Relaxed crystal structures

Li4Bi4Cu2S9 (R-3m), relaxed in r2SCAN+D4:
{"group": "R-3m", "cell": {"a": 3.952, "c": 86.722}, "sites": [["Li", "6c", 0, 0, 0.0641], ["Li", "6c", 0, 0, 0.1012], ["Cu", "6c", 0, 0, 0.7499], ["Bi", "6c", 0, 0, 0.3549], ["Bi", "6c", 0, 0, 0.4665], ["S", "3a", 0, 0, 0], ["S", "6c", 0, 0, 0.7054], ["S", "6c", 0, 0, 0.409], ["S", "6c", 0, 0, 0.7774], ["S", "6c", 0, 0, 0.1501]]}

Li4BiCuS4 (P-3m1), relaxed in r2SCAN+D4:
{"group": "P-3m1", "cell": {"a": 3.965, "c": 25.714}, "sites": [["Li", "2d", "2/3", "1/3", 0.0318], ["Li", "2c", 0, 0, 0.0961], ["Li", "2d", "1/3", "2/3", 0.1588], ["Li", "2d", "1/3", "2/3", 0.2806], ["Cu", "2d", "2/3", "1/3", 0.2198], ["Bi", "2c", 0, 0, 0.3874], ["S", "2d", "1/3", "2/3", 0.0639], ["S", "2c", 0, 0, 0.1923], ["S", "2d", "2/3", "1/3", 0.3114], ["S", "2d", "1/3", "2/3", 0.4438]]}
